Relaxed surfaces of P2Se5 (P21/c)

Miller indices refer to the conventional cell with roughly a = 6.9 Å, b = 20.4 Å, c = 5.8 Å, beta = 114.2°. A slab's termination, or an adsorbate's site, needn't be the most stable one. Unless it was free, the lattice is the bulk crystal's, which may come from another functional.

A (010) slab (8 P and 20 Se atoms), relaxed in r2SCAN+rVV10:
28
Lattice="5.7684 0 0 -2.8146 6.3584 0 0 0 32.386" pbc="T T F"
P -1.02 4.924 6.94
Se 2.506 4.935 7.082
Se 2.349 0.398 8.115
Se -0.48 3.086 8.114
P 2.377 4.93 9.348
Se 0.699 0.36 9.874
Se 3.63 3.125 9.865
Se 3.537 0.362 12.272
Se 0.764 3.127 12.275
P -0.519 4.906 12.8
Se 5.184 0.428 14.03
Se 2.414 3.113 14.039
Se -0.399 4.895 15.068
P 1.853 4.946 15.22
P 1.101 1.412 17.166
Se 3.353 1.463 17.318
Se 0.54 3.246 18.347
Se -2.23 5.93 18.356
P 3.473 1.453 19.586
Se 2.19 3.232 20.111
Se -0.583 5.997 20.114
Se -0.676 3.234 22.521
Se 2.255 5.999 22.512
P 0.577 1.429 23.038
Se 3.434 3.273 24.273
Se 0.604 5.96 24.271
Se 0.448 1.424 25.304
P 3.973 1.434 25.446

A (010) slab (8 P and 20 Se atoms), relaxed in r2SCAN+rVV10:
28
Lattice="5.7684 0 0 -2.8146 6.3584 0 0 0 31.9564" pbc="T T F"
Se -0.77 3.228 6.929
Se 2.236 5.995 6.931
P 0.513 1.453 7.413
Se 3.399 3.242 8.731
Se 0.631 5.932 8.721
Se 0.481 1.464 9.686
P 4.006 1.412 9.894
P -0.994 4.941 11.842
Se 2.523 4.896 11.986
Se 2.333 0.43 13.022
Se -0.437 3.113 13.032
P 2.395 4.913 14.254
Se 0.691 0.363 14.785
Se 3.67 3.128 14.784
Se 3.576 0.363 17.171
Se 0.786 3.128 17.172
P -0.489 4.913 17.702
Se 5.217 0.43 18.934
Se 2.448 3.113 18.924
Se -0.362 4.896 19.971
P 1.89 4.941 20.114
P 1.122 1.412 22.063
Se 3.365 1.464 22.271
Se 0.515 3.242 23.225
Se -2.254 5.932 23.236
P 3.397 1.453 24.544
Se 2.115 3.228 25.027
Se -0.648 5.995 25.025

A (011) slab (24 P and 60 Se atoms), relaxed in r2SCAN+rVV10:
84
Lattice="6.9535 0 0 2.3349 21.0972 0 0 0 29.6071" pbc="T T F"
Se 5.147 6.856 6.896
P 4.563 15.954 7.935
Se 3.93 0.864 8.118
Se 4.529 4.841 8.057
Se 1.572 6.614 8.25
P 6.625 7.804 8.28
Se 2.398 15.527 8.342
Se 4.714 18.173 8.315
P 7.796 20.503 8.84
Se 3.476 9.897 8.916
Se 0.897 4.574 9.343
Se 0.394 0.49 9.373
P 3.428 12.085 9.436
Se 5.751 15.105 9.648
P 5.725 4.996 9.953
Se 8.231 12.415 10.016
Se 3.35 2.066 10.123
Se 8.832 17.123 10.062
Se 5.784 7.233 10.307
P 3.866 18.112 10.413
P 2.62 9.149 10.875
Se 6.993 19.994 10.899
Se 7.633 10.281 10.967
Se 6.702 1.688 11.366
Se 4.61 12.161 11.359
Se 5.232 16.632 11.433
P 4.578 1.016 11.701
Se 2.833 5.708 12.068
Se 4.051 10.04 12.37
P 2.315 14.859 12.827
Se 7.125 14.209 13.137
Se 2.243 3.637 13.152
Se 4.032 20.529 13.174
Se 6.223 5.399 13.474
P 4.309 6.581 13.527
Se 2.258 17.002 13.565
P 5.501 19.041 14.003
Se 1.109 8.565 14.089
Se 5.56 3.321 14.509
P 8.107 10.792 14.52
Se 3.49 13.825 14.459
Se 7.417 20.082 14.558
Se 6.439 15.519 15.049
Se 1.078 0.678 15.148
P 3.414 3.712 15.087
Se 5.961 11.183 15.098
Se 3.459 5.938 15.518
P 8.355 16.56 15.604
Se 4.645 18.598 16.042
P 7.212 7.922 16.081
Se 5.298 9.105 16.133
Se 2.871 15.072 16.433
Se 4.396 0.294 16.47
Se 2.325 10.866 16.455
P 4.588 20.742 16.78
Se 0.517 4.464 17.237
Se 1.734 8.795 17.539
P 6.943 13.488 17.906
Se 6.911 2.343 18.249
Se 4.819 12.815 18.241
Se 8.624 18.968 18.175
Se 3.888 4.223 18.64
P 1.947 5.354 18.732
Se 6.863 15.607 18.708
P 3.037 17.489 19.195
Se 5.737 7.27 19.3
Se 8.171 12.438 19.484
Se 5.024 18.478 19.545
Se 3.29 2.088 19.591
P 5.796 9.507 19.654
Se 8.105 20.496 19.959
P 1.139 2.418 20.171
Se 4.174 14.013 20.234
Se 3.671 9.929 20.265
Se 1.091 4.607 20.691
P 6.06 15.098 20.767
P 4.896 6.7 21.327
Se 2.189 17.428 21.292
Se 4.504 20.074 21.265
Se 2.996 7.89 21.357
Se 6.992 9.662 21.55
Se 7.591 13.639 21.489
P 2.339 19.647 21.672
Se 6.374 7.647 22.711

A (021) slab (24 P and 60 Se atoms), relaxed in r2SCAN+rVV10 with the first 36 atoms held:
84
Lattice="6.9535 0 0 -2.2837 22.9905 0 0 0 28.7382" pbc="T T F"
P 3.378 0.705 11.468
Se 1.133 5.7 11.637
P 2.357 12.021 11.814
Se 0.208 11.351 11.973
Se 2.076 20.107 12.078
P -0.074 19.438 12.238
Se 3.434 2.769 12.415
P 1.19 7.764 12.584
Se 2.301 13.988 12.949
Se 5.994 8.021 13.222
Se 3.512 10.692 13.234
Se 3.996 17.485 13.336
P 0.265 4.61 13.413
Se 0.494 0.939 13.696
Se 5.314 5.765 13.748
P -1.484 15.868 13.872
Se -0.472 12.228 14.118
Se 4.558 21.663 14.249
Se 2.344 7.375 14.489
Se 0.421 16.81 14.62
P 1.432 13.17 14.866
Se 3.872 0.283 14.99
Se 1.739 5.109 15.042
P 1.968 1.438 15.325
Se 2.906 11.554 15.402
Se 3.391 18.346 15.504
Se 0.908 21.017 15.516
Se 4.602 15.05 15.789
P -1.241 21.275 16.155
Se 5.752 3.279 16.323
P 0.022 9.601 16.501
Se 4.827 8.931 16.66
Se -0.259 17.687 16.765
P 4.545 17.017 16.924
Se 1.099 0.348 17.102
P 5.809 5.343 17.27
Se 3.699 8.065 6.89
P 4.611 14.2 7.249
Se 2.448 13.674 7.537
P 3.599 10.069 7.905
Se 4.735 16.281 8.112
Se 1.429 10.233 8.472
P 2.8 6.884 8.588
Se -1.148 13.005 8.733
Se -0.669 20.04 8.699
Se 0.843 7.931 8.905
Se 2.742 3.317 9.022
P 0.831 18.436 9.118
Se 2.162 1.057 9.611
Se 1.904 14.843 9.565
Se 4.721 9.688 9.825
Se 2.723 19.368 9.876
P 3.88 15.746 10.136
Se 6.147 2.736 10.225
Se 4.19 7.375 10.285
P 4.243 3.854 10.599
Se 5.5 0.472 10.762
Se 5.26 14.089 10.81
Se -1.269 20.806 10.903
Se -0.005 17.526 11.016
Se -0.046 11.512 17.722
Se 1.218 8.233 17.835
Se 1.643 14.949 17.928
Se 3.686 5.576 17.976
P 4.943 2.194 18.139
Se 3.039 3.312 18.513
Se 2.713 21.664 18.454
P 3.022 13.292 18.602
Se 4.179 9.671 18.862
Se 2.181 19.351 18.913
Se 0.07 4.991 19.127
Se 4.999 14.195 19.173
P -0.882 10.602 19.62
Se 6.445 2.731 19.716
Se -0.895 21.107 19.833
Se 0.618 8.998 20.04
Se 1.097 16.034 20.005
P 4.103 22.154 20.15
Se -1.48 18.805 20.266
Se 2.168 12.757 20.626
P 3.304 18.969 20.834
Se 4.454 15.365 21.201
P 2.292 14.838 21.49
Se 3.204 20.974 21.848

A (12-1) slab (24 P and 60 Se atoms), relaxed in r2SCAN+rVV10:
84
Lattice="7.011 0 0 2.1505 22.9509 0 0 0 27.4769" pbc="T T F"
Se 3.26 2.52 7.13
Se 1.887 8.602 7.23
Se 3.096 12.338 7.327
P 1.84 0.845 7.542
P 1.929 18.523 7.665
Se 2.605 6.382 7.849
Se 4.107 18.014 7.797
Se 6.926 1.671 8.331
P 3.097 14.376 8.288
Se 8.864 20.599 8.546
Se 5.631 7.977 8.726
Se 5.256 14.676 8.848
P 7.526 9.163 8.904
P 4.079 11.248 9.041
Se 7.856 17.306 9.216
Se 3.93 3.209 9.342
Se 6.4 5.76 9.268
Se 5.975 12.418 9.312
Se 4.896 22.881 9.4
P 1.556 6.076 9.808
Se 4.765 19.095 9.841
Se 2.008 13.987 10.223
Se 0.594 2.491 10.493
P 2.835 20.048 10.51
P 2.745 1.817 10.659
Se 1.541 8.175 10.664
Se 2.665 11.716 10.731
Se 8.468 18.432 11.257
Se 7.704 22.922 11.657
Se 4.372 6.377 12.023
Se 5.53 9.975 12.043
P 4.267 16.341 12.224
P 6.276 21.281 12.238
Se 6.438 15.706 12.283
Se 5.045 4.127 12.586
P 5.488 12.053 12.951
Se 4.388 22.17 13.077
Se 1.042 5.664 13.421
Se 4.308 18.286 13.393
Se 7.654 12.361 13.523
P 2.931 6.861 13.684
Se 3.193 14.977 13.665
Se 6.248 0.819 13.812
P 6.51 8.935 13.793
Se 1.788 3.435 13.954
Se 1.388 10.132 14.056
Se 7.283 20.461 14.084
Se 7.204 16.577 14.4
P 3.953 3.744 14.526
Se 4.396 11.669 14.891
Se 3.003 0.09 15.194
P 5.316 17.466 15.239
P 7.325 22.406 15.253
Se 3.912 5.821 15.434
Se 5.069 9.419 15.454
Se 3.887 15.825 15.82
Se 3.123 20.315 16.22
Se 6.776 4.08 16.746
Se 0.889 7.621 16.813
P 6.696 13.979 16.818
Se 1.836 13.305 16.984
P 8.757 18.699 16.967
Se 0.422 1.809 17.254
Se 6.827 19.652 17.636
P 7.885 9.72 17.669
Se 5.511 12.587 18.135
Se 6.696 15.866 18.077
Se 3.467 3.379 18.165
Se 3.041 10.036 18.209
Se 3.736 21.441 18.261
P 5.363 4.548 18.436
Se 4.185 1.121 18.629
P 1.915 6.633 18.573
Se 3.81 7.819 18.751
Se 2.727 18.148 18.931
Se 2.515 14.125 19.145
P 6.344 1.421 19.189
Se 6.836 9.414 19.628
Se 7.485 20.733 19.68
P 2.652 20.224 19.812
P 7.601 14.951 19.935
Se 6.345 3.459 20.15
Se 7.554 7.194 20.247
Se 6.181 13.276 20.347

A (031) slab (24 P and 60 Se atoms), relaxed in r2SCAN+rVV10 with the first 32 atoms held:
84
Lattice="6.9535 0 0 0.0512 25.8394 0 0 0 27.3652" pbc="T T F"
P 5.521 22.411 11.354
Se 5.803 9.586 11.481
Se 1.15 6.562 11.715
P 1.484 19.577 11.842
Se 2.957 17.89 12.075
Se 0.472 23.201 12.26
Se 5.164 4.531 12.643
Se 4.558 2.202 12.775
P 5.86 11.444 12.786
Se 4.878 15.083 12.837
P 0.074 15.771 12.802
P 4.935 8.192 13.03
Se 4.653 21.259 13.091
Se 3.442 24.552 13.408
Se 3.71 11.582 13.461
Se 3.03 9.267 13.569
Se 1.588 3.651 13.796
Se 0.908 1.337 13.904
Se 1.228 14.206 13.957
P 6.637 4.726 14.335
Se 6.971 17.499 14.274
Se 6.745 23.675 14.528
P 5.712 1.474 14.579
Se 0.06 10.717 14.59
P 4.596 22.987 14.564
Se 6.409 8.387 14.722
Se 4.198 15.556 15.105
Se 1.712 20.867 15.29
P 3.186 19.181 15.524
Se 3.468 6.356 15.651
Se 5.769 3.332 15.884
P 6.102 16.347 16.012
Se 6.312 1.69 7.119
P 0.861 25.834 7.202
Se 1.362 12.786 7.252
Se 2.715 0.679 8.151
Se 0.455 7.686 8.474
P 1.275 14.579 8.608
Se 6.833 5.357 8.665
P 0.47 11.326 8.718
P 2.269 18.891 8.66
Se 0.125 18.249 8.767
Se 6.926 24.544 8.83
Se 5.476 12.307 9.241
Se 6.06 14.65 9.189
Se 5.664 1.936 9.427
Se 3.865 6.903 9.555
Se 3.214 4.582 9.691
Se 3.492 17.374 9.79
Se 2.315 20.673 10.04
P 1.961 7.943 10.113
P 6.835 0.297 10.442
Se 2.023 1.018 10.435
P 1.095 4.688 10.438
Se 2.399 13.853 10.426
Se 1.879 11.493 10.46
Se 6.497 18.784 11.039
Se 4.047 24.092 11.119
Se 0.623 14.666 16.246
Se 5.126 19.974 16.327
Se 2.74 1.425 16.905
P 3.524 8.23 16.927
Se 2.595 11.901 16.931
P 4.737 12.622 16.923
Se 2.271 24.905 16.94
P 2.657 4.975 17.252
Se 2.354 18.085 17.325
Se 1.178 21.384 17.575
Se 1.405 8.337 17.674
Se 0.754 6.015 17.81
Se 5.909 10.982 17.938
Se 6.096 0.612 18.124
Se 5.563 24.108 18.176
Se 4.697 14.214 18.535
P 4.149 1.592 18.648
Se 4.545 20.509 18.598
Se 4.739 7.561 18.7
P 2.401 19.867 18.705
P 3.395 24.178 18.757
Se 4.164 5.233 18.891
Se 1.904 12.24 19.214
Se 3.256 0.132 20.113
Se 5.26 11.228 20.246
P 3.809 12.924 20.163

A (041) slab (24 P and 60 Se atoms), relaxed in r2SCAN+rVV10 with the first 40 atoms held:
84
Lattice="6.9535 0 0 2.3861 29.3672 0 0 0 28.6566" pbc="T T F"
Se 2.807 25.774 11.628
Se 1.79 10.76 11.962
Se 3.563 16.628 12.031
Se 2.395 13.085 12.162
Se 6.988 23.733 12.175
Se 1.15 5.591 12.395
Se 5.803 8.617 12.593
Se 4.558 1.124 12.825
Se 2.352 19.843 12.813
Se 5.164 3.449 13.025
Se 5.777 26.948 12.957
Se 6.533 17.802 13.359
Se 0.908 0.107 13.82
P 4.935 7.018 13.929
P 6.931 25.235 13.878
Se 2.127 25.92 13.941
Se 1.588 2.414 14.042
P 5.86 10.271 14.149
P 5.521 21.33 14.288
Se 4.047 23.033 14.296
Se 2.957 16.753 14.361
P 8.437 18.456 14.369
P 5.712 0.148 14.508
Se 3.03 8.005 14.615
P 6.637 3.402 14.728
Se 4.878 13.866 14.716
Se 3.71 10.312 14.836
P 7.027 14.552 14.778
Se 7.426 21.984 15.297
Se 6.409 6.971 15.631
Se 1.228 12.839 15.7
Se 7.014 9.295 15.831
Se 4.653 19.943 15.844
Se 5.769 1.802 16.064
Se 3.468 4.828 16.262
Se 6.971 16.054 16.482
Se 4.609 26.702 16.494
Se 3.442 23.158 16.626
Se 5.215 29.026 16.694
Se 4.198 14.013 17.028
P 3.19 29.145 6.998
Se 6.301 1.462 7.171
Se 2.707 0.317 8.039
Se 2.302 27.626 8.416
Se 1.326 12.392 8.901
Se 6.844 4.859 9.195
Se 7.42 7.188 9.36
Se 5.659 1.361 9.493
Se 3.222 3.939 10.104
P 7.363 10.788 10.187
P 9.218 28.956 10.248
Se 2.02 0.298 10.349
Se 3.871 6.254 10.319
P 1.256 14.02 10.457
P 7.859 25.124 10.631
Se 6.384 26.817 10.622
P 1.101 3.932 10.85
Se 5.416 11.712 10.804
P 1.967 7.201 11.024
Se 6.045 14.032 11.053
Se 7.186 17.686 11.051
P 2.375 18.324 11.14
P 4.63 21.462 17.517
P 2.651 3.218 17.633
Se 6.772 22.1 17.605
Se 7.913 25.755 17.604
P 3.518 6.487 17.807
Se 8.542 28.074 17.852
Se 7.574 12.969 18.034
P 6.099 14.663 18.025
P 5.749 25.767 18.2
Se 0.747 4.165 18.337
Se 2.599 10.121 18.307
P 4.74 10.83 18.409
P 6.596 28.998 18.469
Se 1.397 6.48 18.552
Se 5.913 9.058 19.164
Se 4.152 3.231 19.297
Se 4.728 5.56 19.462
Se 5.679 27.394 19.755
Se 4.703 12.161 20.241
Se 1.911 10.102 20.617
Se 5.271 8.957 21.486
P 3.815 10.641 21.658

A (13-2) slab (32 P and 80 Se atoms), relaxed in r2SCAN+rVV10 with the first 32 atoms held:
112
Lattice="12.7176 0 0 6.2641 22.184 0 0 0 25.5608" pbc="T T F"
P 7.851 5.84 10.742
P 11.319 10.5 10.924
P 7.915 2.685 11.982
P 11.384 7.346 12.163
Se 9.55 10.474 12.324
Se 13.146 10.51 12.258
P 4.96 13.659 12.261
Se 14.218 18.544 12.305
Se 15.98 21.574 12.306
Se 3.353 3.854 12.405
Se 12.384 21.551 12.379
Se 12.395 3.812 12.476
Se 13.198 14.798 12.727
P 11.352 16.088 12.734
Se 7.923 4.82 12.756
Se 4.984 7.24 12.805
Se 9.523 14.776 12.806
P 7.819 18.157 12.827
Se 5.973 19.447 12.834
Se 9.648 19.469 12.755
Se 13.23 8.248 13.085
Se 3.357 1.587 13.237
Se 9.554 8.207 13.156
Se 6.787 12.694 13.182
Se 12.479 1.55 13.303
Se 15.909 12.671 13.255
Se 4.953 15.701 13.256
P 14.211 20.586 13.3
P 1.523 4.715 13.398
P 4.992 9.376 13.579
P 1.588 1.56 14.637
P 5.056 6.221 14.819
Se 3.278 5.886 7.003
Se 12.362 5.884 7.105
P 4.908 15.701 7.1
Se 4.975 9.386 7.422
P 7.869 20.57 7.523
Se 18.72 21.792 7.58
Se 9.648 21.913 7.607
Se 17.682 17.842 7.82
P 14.201 6.84 7.939
Se 3.272 3.684 7.978
Se 6.748 14.833 8.043
Se 12.416 3.684 8.078
P 4.928 11.491 8.231
Se 15.834 14.888 8.17
P 1.523 3.776 9.387
P 5.046 8.347 9.423
Se 15.851 11.436 9.582
Se 6.741 11.547 9.568
P 11.288 14.754 9.648
Se 7.888 19.68 9.601
Se 9.655 4.97 9.733
Se 12.462 0.455 9.836
Se 6 4.941 9.83
Se 3.336 0.533 9.881
Se 14.273 5.951 10.021
P 5.042 17.337 10.021
Se 11.321 8.379 10.145
Se 6.85 15.998 10.142
Se 15.948 20.614 10.089
P 14.138 19.293 10.165
Se 12.303 20.581 10.178
Se 15.921 16.064 10.267
Se 3.213 9.176 10.433
Se 6.869 9.266 10.353
Se 13.123 13.805 10.542
Se 6.099 2.675 10.643
Se 9.664 2.702 10.569
Se 9.521 13.766 10.624
Se 11.281 16.806 10.578
P 7.818 21.636 10.739
P 11.353 12.609 14.822
Se 6.808 9.386 14.917
Se 9.65 20.478 14.937
Se 3.243 9.358 14.992
Se 7.89 17.439 14.983
Se 6.048 20.44 15.019
Se 9.694 2.885 15.128
Se 6.038 2.794 15.208
Se 15.967 18.181 15.294
Se 1.586 3.682 15.416
Se 6.868 13.664 15.383
P 5.033 14.952 15.396
Se 12.322 18.246 15.419
Se 11.352 6.11 15.54
Se 15.941 13.631 15.472
P 14.129 16.907 15.54
Se 6.906 7.119 15.731
Se 9.571 11.527 15.679
Se 13.163 11.606 15.725
Se 3.252 7.091 15.828
P 7.883 19.49 15.912
Se 6.166 0.514 15.993
Se 9.774 0.625 15.979
Se 11.283 14.565 15.96
P 7.861 3.714 16.138
P 11.384 8.285 16.174
P 7.979 0.57 17.329
Se 16.055 19.356 17.391
Se 13.209 8.377 17.483
Se 12.423 19.412 17.518
P 11.423 5.221 17.622
Se 9.635 8.377 17.583
Se 14.206 16.402 17.741
Se 9.523 12.332 17.953
Se 13.169 12.452 17.981
P 11.302 13.675 18.038
Se 7.932 2.674 18.138
Se 13.263 6.177 18.456
P 14.263 18.544 18.46
Se 9.629 6.175 18.558

A (11-1) slab (24 P and 60 Se atoms), relaxed in r2SCAN+rVV10:
84
Lattice="7.011 0 0 -2.4302 21.0865 0 0 0 30.627" pbc="T T F"
P 4.475 16.922 7.107
Se 4.362 19.155 7.383
Se -0.36 16.491 7.465
Se 5.552 10.913 8.076
P -1.446 13.103 8.597
Se 4.303 7.235 8.817
Se 3.334 16.185 8.898
Se 0.712 13.5 9.118
Se 0.259 18.178 9.062
P -1.707 19.191 9.435
Se 5.015 5.198 9.899
P -0.492 10.191 9.984
Se 1.418 11.37 10.002
Se 5.561 1.281 10.056
P 2.926 8.138 10.329
Se 1.029 6.94 10.394
Se 4.452 13.132 10.555
Se 3.952 17.796 10.579
P 1.727 20.823 10.862
Se 1.793 4.888 11.401
Se 2.254 0.732 11.503
Se 5.108 11.019 11.533
P 3.957 5.313 11.873
P -0.293 15.919 11.973
Se 6.299 2.426 12.054
Se 1.876 15.308 12.188
Se 3.943 7.546 12.261
Se -0.264 18.066 12.701
Se 2.698 20.324 12.844
Se 0.941 9.611 13.212
Se 3 1.992 13.417
P 0.913 11.839 13.642
P 5.157 1.351 13.667
Se -1.377 14.885 13.658
Se -0.218 6.082 13.963
Se 3.083 12.256 14.117
Se 2.624 16.625 14.066
P 0.725 17.664 14.686
Se 0.45 4.006 15.003
Se -1.45 20.806 15.037
P 1.928 8.976 15.139
Se 3.822 10.195 15.127
Se 3.469 5.7 15.5
P 5.363 6.918 15.488
Se -0.171 11.889 15.624
Se -0.7 16.175 15.59
P 4.136 19.317 15.941
Se 4.208 3.639 16.51
Se 2.237 20.356 16.561
Se 0.498 9.813 16.664
Se 1.657 1.01 16.969
P 6.378 4.056 16.985
P 2.134 14.544 16.96
Se 4.291 13.903 17.21
Se -0.661 6.283 17.415
Se 2.163 16.657 17.783
Se -1.886 18.915 17.926
Se 5.415 0.587 18.439
Se 3.348 8.348 18.366
Se 0.992 13.468 18.573
P -1.858 21.062 18.654
P 3.334 10.582 18.754
Se 2.183 4.876 19.094
Se 5.037 15.163 19.124
Se 5.498 11.007 19.226
P 3.134 16.158 19.765
Se 0.908 19.185 20.048
Se 2.839 2.763 20.072
Se -0.75 8.955 20.233
P 4.365 7.757 20.298
Se 5.873 4.525 20.625
P 0.772 5.704 20.643
Se 1.73 14.614 20.571
Se 2.276 10.697 20.728
P -0.444 17.79 21.192
Se 6.578 2.395 21.509
Se 4.601 18.803 21.565
Se 1.526 20.797 21.729
Se 2.987 8.66 21.81
P 1.726 2.791 22.03
Se 1.738 4.982 22.551
Se 0.499 17.826 23.244
Se -1.79 20.491 23.162
P 0.386 20.059 23.52

A (10-2) slab (32 P and 80 Se atoms), relaxed in r2SCAN+rVV10 with the first 56 atoms held:
112
Lattice="12.7176 0 0 0 20.4272 0 0 0 26.5743" pbc="T T F"
Se 1.501 1.124 10.853
Se 9.648 2.151 10.906
Se 3.29 8.063 10.906
Se 7.859 9.09 10.853
Se 5.973 2.161 10.988
P 1.493 3.392 10.972
P 7.852 6.822 10.972
Se 12.332 8.053 10.988
Se 3.159 14.127 11.134
Se 6.755 14.135 11.058
Se 0.397 16.506 11.058
Se 9.518 16.513 11.134
P 7.819 0.971 11.485
P 1.46 9.243 11.485
P 4.993 11.184 12.205
P 11.352 19.457 12.205
Se 6.057 3.921 12.632
Se 9.653 3.914 12.556
Se 3.294 6.3 12.556
Se 12.416 6.292 12.632
Se 6.839 12.375 12.702
P 11.319 13.606 12.718
P 4.96 17.035 12.718
Se 0.481 18.266 12.702
Se 11.312 11.337 12.838
Se 3.164 12.364 12.784
Se 9.523 18.276 12.784
Se 4.953 19.304 12.838
Se 7.891 1.124 13.737
Se 1.532 9.09 13.737
Se 3.321 2.151 13.79
Se 9.68 8.063 13.79
Se 12.363 2.161 13.872
P 7.883 3.392 13.856
P 1.525 6.822 13.856
Se 6.004 8.053 13.872
Se 0.428 14.135 13.942
Se 6.787 16.506 13.942
Se 9.55 14.127 14.018
Se 3.191 16.513 14.018
P 1.492 0.971 14.369
P 7.851 9.243 14.369
P 11.384 11.184 15.089
P 5.025 19.457 15.089
Se 3.326 3.914 15.44
Se 9.684 6.3 15.44
Se 12.447 3.921 15.516
Se 6.088 6.292 15.516
Se 0.512 12.375 15.586
P 4.992 13.606 15.602
P 11.351 17.035 15.602
Se 6.871 18.266 15.586
Se 4.984 11.337 15.722
Se 9.554 12.364 15.668
Se 3.195 18.276 15.668
Se 11.343 19.304 15.722
Se 11.387 11.466 6.971
Se 5.028 19.175 6.971
P 11.317 13.71 7.181
P 4.958 16.931 7.181
Se 3.174 2.214 7.988
Se 9.532 8 7.988
Se 12.27 2.217 8.151
Se 5.911 7.997 8.151
Se 0.418 14.129 8.434
Se 6.777 16.512 8.434
Se 9.502 13.991 8.473
Se 3.143 16.649 8.473
P 1.385 1.008 8.583
P 7.744 9.205 8.583
P 11.465 11.021 9.183
P 5.106 19.62 9.183
Se 3.229 3.944 9.668
Se 9.588 6.269 9.668
Se 12.371 3.953 9.815
Se 6.013 6.26 9.815
Se 0.559 12.174 9.834
P 4.928 13.584 9.85
P 11.287 17.056 9.85
Se 6.918 18.467 9.834
Se 4.924 11.335 9.95
Se 9.621 12.08 9.93
Se 3.262 18.561 9.93
Se 11.283 19.305 9.95
Se 1.561 1.122 16.625
Se 9.582 1.867 16.645
Se 3.223 8.347 16.645
Se 7.92 9.092 16.625
Se 5.926 1.961 16.741
P 1.557 3.371 16.725
P 7.916 6.843 16.725
Se 12.284 8.253 16.741
Se 6.831 14.167 16.759
Se 0.472 16.474 16.759
Se 3.256 14.158 16.906
Se 9.615 16.483 16.906
P 7.738 0.808 17.392
P 1.379 9.406 17.392
P 5.1 11.222 17.991
P 11.459 19.419 17.991
Se 9.701 3.778 18.101
Se 6.067 3.916 18.14
Se 12.426 6.298 18.14
Se 3.342 6.436 18.101
Se 6.933 12.43 18.423
Se 0.574 18.21 18.423
Se 3.312 12.427 18.587
Se 9.67 18.214 18.587
P 7.886 3.496 19.393
P 1.527 6.717 19.393
Se 7.816 1.253 19.604
Se 1.457 8.961 19.604

A (110) slab (16 P and 40 Se atoms), relaxed in r2SCAN+rVV10:
56
Lattice="5.7684 0 0 -2.8146 21.3939 0 0 0 25.5671" pbc="T T F"
Se 0.688 21.035 7.032
Se 2.432 10.467 7.31
Se 2.449 19.458 7.508
Se 0.705 8.841 7.762
Se -0.344 17.161 8.23
Se 0.48 1.283 8.447
P 3.995 1.357 8.385
Se 3.633 6.48 8.46
Se -0.37 12.018 8.708
P 1.878 12.162 8.666
Se 3.661 15.587 8.702
Se -0.406 4.894 9.024
P -2.145 20.508 9.104
P -0.492 9.848 9.365
P 0.789 17.214 10.164
P 2.418 6.56 10.346
Se 3.482 0.788 10.504
Se 2.415 11.603 10.781
P -1.627 14.916 10.792
Se 0.628 15.049 10.838
Se 2.561 4.404 11.046
Se 2.338 20.508 10.967
P 4.816 4.291 11.119
Se 0.798 9.872 11.228
Se -0.543 18.249 11.674
Se 3.671 7.629 11.898
Se -2.169 16.559 12.234
Se -0.449 5.984 12.515
Se 0.727 1.575 13.052
Se -0.367 12.394 13.333
Se -0.439 21.324 13.669
Se 3.776 10.704 13.893
Se 2.434 19.081 14.34
P 1.231 3.268 14.448
Se 3.486 3.155 14.521
Se 0.894 8.445 14.6
Se 2.604 13.904 14.729
P -0.909 14.037 14.775
Se 0.817 17.35 14.786
Se 2.564 6.771 15.063
P 3.628 0.999 15.221
P 2.443 11.739 15.403
P -2.045 19.105 16.202
Se 0.684 2.665 16.543
P -0.391 8.445 16.463
Se -0.429 13.366 16.865
P 1.354 16.791 16.901
Se -2.166 16.935 16.86
Se 2.414 1.079 17.107
Se -0.202 6.276 17.12
P 2.052 6.202 17.182
Se 3.576 11.792 17.338
Se 2.527 20.112 17.806
Se 0.783 9.495 18.059
Se 0.8 18.486 18.257
Se 2.544 7.918 18.535

A (120) slab (16 P and 40 Se atoms), relaxed in r2SCAN+rVV10:
56
Lattice="5.7684 0 0 0.1391 24.0622 0 0 0 27.9445" pbc="T T F"
Se 5.435 15.075 7.026
Se 3.658 13.679 7.869
P 4.912 17.086 7.871
Se 2.666 17.011 7.956
Se 0.838 11.599 9.118
P 2.501 15.095 9.165
Se 0.712 4.605 9.447
Se 2.554 10.193 10.068
Se 5.444 17.118 10.052
Se 2.477 3.205 10.306
P 1.203 6.611 10.314
Se 3.457 6.558 10.392
P 5.378 12.147 10.916
Se 3.814 15.585 10.945
Se 5.441 1.146 11.605
P 3.648 4.63 11.581
Se 5.519 10.238 12.137
P 2.005 10.15 12.246
Se 0.851 13.576 12.154
Se 2.539 18.565 12.305
Se 0.691 6.605 12.508
Se 3.827 23.807 12.489
Se 2.506 12.144 13.163
Se 0.934 17.068 13.3
Se 5.503 20.368 13.29
P 1.983 20.515 13.269
P 0.819 1.714 13.446
Se 2.364 5.106 13.383
P 5.367 18.449 14.499
Se 5.252 3.095 14.644
Se 3.822 15.056 14.562
P 4.342 23.71 14.675
Se 0.822 23.857 14.654
Se 3.679 8.018 14.782
Se 5.495 13.558 15.436
Se 2.498 20.418 15.456
Se 3.647 1.597 15.64
P 4.181 10.013 15.699
Se 5.335 6.587 15.791
Se 0.667 9.925 15.807
Se 0.745 19.016 16.339
P 2.538 15.533 16.363
Se 2.372 4.578 17
P 0.808 8.015 17.028
Se 2.729 13.604 17.553
P 4.983 13.551 17.63
Se 3.709 16.958 17.639
Se 0.741 3.044 17.893
Se 3.631 9.969 17.877
Se 5.474 15.558 18.497
P 3.684 5.067 18.779
Se 5.348 8.563 18.826
Se 3.52 3.151 19.989
P 1.274 3.076 20.073
Se 2.528 6.483 20.075
Se 0.751 5.087 20.918
